Relaxed structures: Cmcm FeAl6(001) on Pmn21 AgCu2PS4(010)

2 cells of FeAl6(001) on 1 of AgCu2PS4(010), with [010] along [001]; the film is strained by +2.9% and −3.8% in the plane and +1.4% along its normal. The learned potential PET-MAD placed the film on the substrate, for up to three pairs of terminations. DFT then relaxed up to 6 Å on each side of the interface, with the rest of the substrate held and the rest of the film rigid, and the same atoms of each slab alone.

The interface (6 Ag, 36 Al, 12 Cu, 6 Fe, 6 P and 24 S atoms), relaxed in r2SCAN+rVV10:
90
Lattice="6.148 0 0 0 7.5813 0 0 0 44.8" pbc="T T F"
S 5.334 2.127 6.965
S 5.335 5.477 6.978
S 2.015 3.796 7.473
Cu 3.264 1.991 7.764
Cu 3.262 5.6 7.769
P 6.096 3.799 7.873
Ag 6.083 0.015 8.206
S 2.463 0.005 8.389
Ag 3.074 3.795 9.942
S 5.619 3.792 9.934
P 3.051 0.003 10.383
S 5.112 -0.001 10.578
Cu 0.013 1.934 11.106
Cu 0.007 5.644 11.112
S 2.279 1.702 11.28
S 2.275 5.887 11.28
S 5.362 2.115 13.273
S 5.362 5.466 13.273
Cu 3.105 1.875 13.416
Cu 3.105 5.706 13.416
S 2.034 3.791 14.01
P 6.124 3.791 14.217
Ag 0.013 0 14.463
S 2.511 0 14.564
S 5.585 3.791 16.219
Ag 3.087 3.791 16.32
P 3.05 0 16.566
S 5.108 0 16.773
Cu 0.031 1.916 17.367
Cu 0.031 5.666 17.367
S 2.288 1.676 17.511
S 2.288 5.906 17.511
S 5.381 2.118 19.492
S 5.383 5.452 19.5
Cu 3.127 1.902 19.647
Cu 3.129 5.682 19.661
S 2.01 3.787 20.244
S 2.384 0.011 20.748
P 6.012 3.777 20.662
Ag 5.965 7.57 20.722
Ag 3.624 3.893 22.034
P 2.816 0.097 22.726
S 4.833 0.165 23.082
S 1.866 1.677 23.736
S 1.847 6.089 23.819
S 4.965 4.023 24.075
Cu 5.179 1.8 24.908
Cu 5.142 6.243 24.975
Al 3.005 4.291 25.093
Al 1.1 0.192 25.401
Al 3.435 1.786 26.825
Fe 5.418 0.263 26.937
Al 0.321 2.636 26.895
Al 0.325 5.434 26.947
Al 3.42 6.406 26.95
Fe 2.248 4.033 27.18
Al 1.292 0.268 28.083
Al 4.363 4.048 28.05
Al 5.189 1.571 29.118
Al 5.216 6.521 29.136
Al 2.138 2.709 29.174
Al 2.117 5.36 29.182
Al 2.959 0.24 30.009
Al 6.034 4.026 30.001
Fe 4.931 0.249 31.343
Al 0.81 1.634 31.341
Al 3.866 2.634 31.341
Fe 1.857 4.04 31.343
Al 3.884 5.425 31.341
Al 0.792 6.425 31.341
Al 2.955 0.251 32.636
Al 6.029 4.041 32.636
Al 5.187 1.562 33.525
Al 2.122 2.737 33.528
Al 2.113 5.352 33.525
Al 5.196 6.528 33.528
Al 1.272 0.262 34.528
Al 4.346 4.053 34.528
Fe 5.406 0.258 35.666
Al 3.392 1.671 35.739
Al 0.311 2.641 35.706
Fe 2.332 4.049 35.666
Al 0.318 5.462 35.739
Al 3.385 6.432 35.706
Al 1.289 0.254 37.22
Al 4.362 4.044 37.22
Al 5.121 1.577 37.881
Al 1.984 2.754 37.87
Al 2.047 5.367 37.881
Al 5.058 6.545 37.87

The slab of Pmn21 AgCu2PS4(010) alone (6 Ag, 12 Cu, 6 P and 24 S atoms), relaxed in r2SCAN+rVV10:
48
Lattice="6.148 0 0 0 7.5813 0 0 0 30.24" pbc="T T F"
S 5.334 2.127 6.696
S 5.335 5.477 6.708
S 2.015 3.796 7.204
Cu 3.264 1.991 7.495
Cu 3.262 5.6 7.5
P 6.096 3.799 7.603
Ag 6.083 0.015 7.937
S 2.463 0.005 8.119
Ag 3.074 3.795 9.672
S 5.619 3.792 9.664
P 3.051 0.003 10.114
S 5.112 -0.001 10.308
Cu 0.013 1.934 10.837
Cu 0.007 5.644 10.843
S 2.279 1.702 11.011
S 2.275 5.887 11.011
S 5.362 2.115 13.003
S 5.362 5.466 13.003
Cu 3.105 1.875 13.147
Cu 3.105 5.706 13.147
S 2.034 3.791 13.741
P 6.124 3.791 13.948
Ag 0.013 0 14.194
S 2.511 0 14.295
S 5.585 3.791 15.949
Ag 3.087 3.791 16.05
P 3.05 0 16.296
S 5.108 0 16.503
Cu 0.031 1.916 17.097
Cu 0.031 5.666 17.097
S 2.288 1.676 17.241
S 2.288 5.906 17.241
S 5.363 2.089 19.245
S 5.364 5.495 19.246
Cu 3.096 1.861 19.397
Cu 3.097 5.72 19.397
S 2.036 3.791 19.95
P 6.125 3.792 20.151
S 2.541 0 20.566
Ag 6.136 0.001 20.575
S 5.539 3.793 22.146
Ag 3.024 3.797 22.315
P 3.002 0.004 22.621
Cu 0.178 1.791 22.762
Cu 0.18 5.793 22.762
S 5.082 0.001 23.017
S 2.264 1.689 23.526
S 2.265 5.901 23.528

The strained slab of Cmcm FeAl6(001) alone (36 Al and 6 Fe atoms), relaxed in r2SCAN+rVV10:
42
Lattice="6.148 0 0 0 7.5813 0 0 0 25.92" pbc="T T F"
Al 2.062 5.089 6.512
Al 1.063 7.534 7.051
Al 3.463 1.677 8.265
Al 0.442 2.47 8.343
Al 3.525 6.43 8.357
Fe 2.294 4.014 8.54
Fe 5.454 0.26 8.6
Al 0.279 5.401 8.596
Al 4.405 3.96 9.454
Al 1.306 0.197 9.719
Al 5.24 1.58 10.642
Al 2.168 2.7 10.63
Al 2.242 5.324 10.653
Al 5.167 6.512 10.669
Al 3.006 0.263 11.536
Al 6.074 4.054 11.47
Fe 4.973 0.253 12.844
Al 0.853 1.638 12.841
Al 3.909 2.638 12.841
Fe 1.899 4.044 12.844
Al 3.927 5.429 12.841
Al 0.835 6.429 12.841
Al 2.998 0.255 14.136
Al 6.072 4.045 14.136
Al 5.23 1.566 15.025
Al 2.165 2.741 15.029
Al 2.156 5.356 15.025
Al 5.239 6.532 15.029
Al 1.315 0.266 16.028
Al 4.389 4.057 16.028
Fe 5.449 0.262 17.166
Al 3.434 1.675 17.239
Al 0.353 2.645 17.207
Fe 2.375 4.053 17.166
Al 0.36 5.466 17.239
Al 3.427 6.436 17.207
Al 1.331 0.258 18.72
Al 4.405 4.048 18.72
Al 5.164 1.581 19.381
Al 2.026 2.758 19.37
Al 2.09 5.371 19.381
Al 5.1 6.549 19.37

The interface (6 Ag, 36 Al, 12 Cu, 6 Fe, 6 P and 24 S atoms), relaxed in r2SCAN+rVV10:
90
Lattice="6.148 0 0 0 7.5813 0 0 0 44.8" pbc="T T F"
S 5.334 2.127 7.194
S 5.335 5.477 7.206
S 2.015 3.796 7.702
Cu 3.264 1.991 7.993
Cu 3.262 5.6 7.998
P 6.096 3.799 8.101
Ag 6.083 0.015 8.435
S 2.463 0.005 8.617
Ag 3.074 3.795 10.17
S 5.619 3.792 10.162
P 3.051 0.003 10.612
S 5.112 -0.001 10.806
Cu 0.013 1.934 11.335
Cu 0.007 5.644 11.341
S 2.279 1.702 11.509
S 2.275 5.887 11.509
S 5.362 2.115 13.501
S 5.362 5.466 13.501
Cu 3.105 1.875 13.645
Cu 3.105 5.706 13.645
S 2.034 3.791 14.239
P 6.124 3.791 14.446
Ag 0.013 0 14.692
S 2.511 0 14.793
S 5.585 3.791 16.448
Ag 3.087 3.791 16.549
P 3.05 0 16.794
S 5.108 0 17.002
Cu 0.031 1.916 17.595
Cu 0.031 5.666 17.595
S 2.288 1.676 17.739
S 2.288 5.906 17.739
S 5.398 5.461 19.745
S 5.406 2.08 19.803
Cu 3.16 5.684 19.841
Cu 3.142 1.879 19.897
S 2.064 3.806 20.397
P 0.015 3.792 20.718
S 2.531 7.534 20.92
Ag 6.141 7.529 21.076
Ag 3.299 3.381 22.515
S 5.667 4.016 22.793
P 2.704 7.271 22.996
S 4.851 0.075 23.336
S 1.77 1.575 23.473
Cu 5.219 2.211 24.243
S 2.79 4.614 24.962
Cu 0.296 4.26 25.057
Al 2.713 2.342 25.406
Al 5.532 6.741 25.399
Al 4.878 1.682 26.64
Al 4.594 4.415 26.62
Al 1.277 0.577 26.722
Al 1.51 5.585 26.712
Al 0.771 3.145 27.436
Al 3.816 6.94 27.453
Al 2.859 1.701 28.737
Fe 4.846 3.133 28.762
Fe 1.771 6.905 28.787
Al 5.896 0.727 28.939
Al 2.827 4.499 28.86
Al 5.88 5.503 28.857
Al 0.67 3.112 30.065
Al 3.743 6.904 30.067
Al 1.574 0.671 30.998
Al 4.557 1.827 30.985
Al 4.63 4.451 31.003
Al 1.498 5.607 30.986
Al 2.383 3.156 31.902
Al 5.457 6.947 31.902
Fe 4.371 3.152 33.15
Fe 1.297 6.942 33.15
Al 3.316 0.757 33.206
Al 0.237 1.747 33.178
Al 0.242 4.548 33.206
Al 3.311 5.537 33.178
Al 2.397 3.153 34.53
Al 5.471 6.943 34.53
Al 1.556 0.679 35.35
Al 4.643 1.845 35.35
Al 4.63 4.469 35.35
Al 1.569 5.636 35.35
Al 0.727 3.161 36.486
Al 3.801 6.952 36.486
Fe 4.741 3.157 37.346
Fe 1.667 6.948 37.346
Al 5.976 0.943 37.663
Al 2.895 1.585 37.659
Al 2.902 4.733 37.663
Al 5.969 5.376 37.659

The strained slab of Cmcm FeAl6(001) alone (36 Al and 6 Fe atoms), relaxed in r2SCAN+rVV10:
42
Lattice="6.148 0 0 0 7.5813 0 0 0 25.6" pbc="T T F"
Al 5.543 6.956 6.514
Al 2.785 3.164 7.328
Al 4.864 1.698 7.803
Al 4.862 4.634 7.8
Al 1.44 0.716 7.867
Al 1.445 5.615 7.866
Al 3.819 6.956 8.664
Al 0.692 3.167 8.808
Al 2.846 1.74 10.019
Al 2.844 4.592 10.027
Fe 1.816 6.957 10.043
Al 5.914 0.76 10.134
Fe 4.822 3.167 10.077
Al 5.914 5.574 10.124
Al 3.79 6.954 11.301
Al 0.66 3.163 11.388
Al 1.58 0.7 12.262
Al 4.586 1.849 12.254
Al 4.608 4.492 12.256
Al 1.558 5.641 12.259
Al 2.402 3.18 13.177
Al 5.476 6.97 13.177
Fe 4.39 3.175 14.425
Fe 1.316 6.966 14.425
Al 3.335 0.781 14.481
Al 0.255 1.77 14.453
Al 0.261 4.571 14.481
Al 3.329 5.561 14.453
Al 2.416 3.176 15.805
Al 5.49 6.967 15.805
Al 1.575 0.702 16.625
Al 4.662 1.869 16.625
Al 4.649 4.493 16.625
Al 1.588 5.659 16.625
Al 0.746 3.185 17.761
Al 3.82 6.975 17.761
Fe 4.76 3.18 18.621
Fe 1.686 6.971 18.621
Al 5.995 0.966 18.938
Al 2.913 1.608 18.934
Al 2.921 4.757 18.938
Al 5.988 5.399 18.934

The interface (6 Ag, 36 Al, 12 Cu, 6 Fe, 6 P and 24 S atoms), relaxed in r2SCAN+rVV10:
90
Lattice="6.148 0 0 0 7.5813 0 0 0 44.8" pbc="T T F"
S 5.334 2.127 6.987
S 5.335 5.477 7
S 2.015 3.796 7.495
Cu 3.264 1.991 7.786
Cu 3.262 5.6 7.791
P 6.096 3.799 7.895
Ag 6.083 0.015 8.228
S 2.463 0.005 8.411
Ag 3.074 3.795 9.963
S 5.619 3.792 9.956
P 3.051 0.003 10.405
S 5.112 -0.001 10.6
Cu 0.013 1.934 11.128
Cu 0.007 5.644 11.134
S 2.279 1.702 11.302
S 2.275 5.887 11.302
S 5.362 2.115 13.294
S 5.362 5.466 13.294
Cu 3.105 1.875 13.438
Cu 3.105 5.706 13.438
S 2.034 3.791 14.032
P 6.124 3.791 14.239
Ag 0.013 0 14.485
S 2.511 0 14.586
S 5.585 3.791 16.241
Ag 3.087 3.791 16.342
P 3.05 0 16.587
S 5.108 0 16.795
Cu 0.031 1.916 17.389
Cu 0.031 5.666 17.389
S 2.288 1.676 17.532
S 2.288 5.906 17.532
S 5.381 2.171 19.576
S 5.418 5.575 19.565
Cu 3.168 5.686 19.629
Cu 3.115 1.871 19.722
S 2.069 3.827 20.214
P 0.017 3.885 20.496
S 2.463 7.515 20.705
Ag 5.985 0.126 20.995
Ag 3.349 3.103 22.299
S 5.725 3.871 22.507
P 2.365 7.175 22.768
S 1.551 1.478 23.241
S 4.484 7.554 23.427
Cu 5.861 5.773 23.769
S 2.804 4.47 24.426
Al 1.074 1.469 25.504
Al 0.912 4.485 25.644
Al 4.325 0.669 25.683
Al 4.419 5.363 25.769
Cu 5.418 2.912 26.071
Al 3.134 2.981 26.305
Al 0.354 6.829 26.504
Al 2.375 0.609 27.703
Fe 1.318 3.009 27.833
Al 2.342 5.384 27.837
Fe 4.386 6.77 27.799
Al 5.501 1.496 27.997
Al 5.447 4.407 27.999
Al 3.301 2.961 29.036
Al 0.193 6.768 29.131
Al 4.096 0.503 30.029
Al 1.14 1.661 30.033
Al 1.126 4.294 30.043
Al 4.108 5.448 30.041
Al 5.01 2.977 30.922
Al 1.936 6.768 30.922
Al 5.936 0.57 32.218
Al 2.844 1.57 32.218
Fe 0.835 2.976 32.22
Al 2.862 4.361 32.218
Al 5.918 5.361 32.218
Fe 3.909 6.767 32.22
Al 5.012 2.971 33.511
Al 1.938 6.761 33.511
Al 4.14 0.506 34.407
Al 1.063 1.649 34.411
Al 1.066 4.297 34.407
Al 4.137 5.44 34.411
Al 3.268 2.974 35.301
Al 0.194 6.765 35.301
Fe 1.267 2.974 36.46
Fe 4.341 6.765 36.46
Al 2.304 0.592 36.721
Al 5.375 1.565 36.719
Al 5.378 4.382 36.721
Al 2.301 5.355 36.719
Al 3.141 2.976 37.917
Al 0.067 6.766 37.917

The strained slab of Cmcm FeAl6(001) alone (36 Al and 6 Fe atoms), relaxed in r2SCAN+rVV10:
42
Lattice="6.148 0 0 0 7.5813 0 0 0 25.6" pbc="T T F"
Al 4.178 0.483 6.614
Al 1.103 4.274 6.614
Al 0.882 1.681 6.677
Al 3.957 5.471 6.677
Al 3.311 2.91 7.332
Al 0.237 6.701 7.332
Al 2.361 0.555 8.716
Al 5.435 4.346 8.716
Al 5.418 1.491 8.845
Al 2.344 5.282 8.845
Fe 1.289 2.914 8.931
Fe 4.363 6.705 8.931
Al 3.323 2.913 10.032
Al 0.249 6.704 10.032
Al 4.125 0.41 11.036
Al 1.124 1.576 11.039
Al 1.052 4.201 11.036
Al 4.197 5.366 11.039
Al 5.004 2.871 11.936
Al 1.93 6.662 11.936
Al 5.929 0.464 13.232
Al 2.837 1.464 13.232
Fe 0.828 2.87 13.234
Al 2.855 4.255 13.232
Al 5.912 5.255 13.232
Fe 3.902 6.661 13.234
Al 5.006 2.864 14.525
Al 1.932 6.655 14.525
Al 4.134 0.4 15.421
Al 1.057 1.543 15.425
Al 1.06 4.191 15.421
Al 4.131 5.334 15.425
Al 3.262 2.868 16.315
Al 0.188 6.659 16.315
Fe 1.261 2.868 17.474
Fe 4.335 6.658 17.474
Al 2.297 0.485 17.735
Al 5.369 1.458 17.733
Al 5.371 4.276 17.735
Al 2.295 5.249 17.733
Al 3.134 2.869 18.93
Al 0.06 6.66 18.93
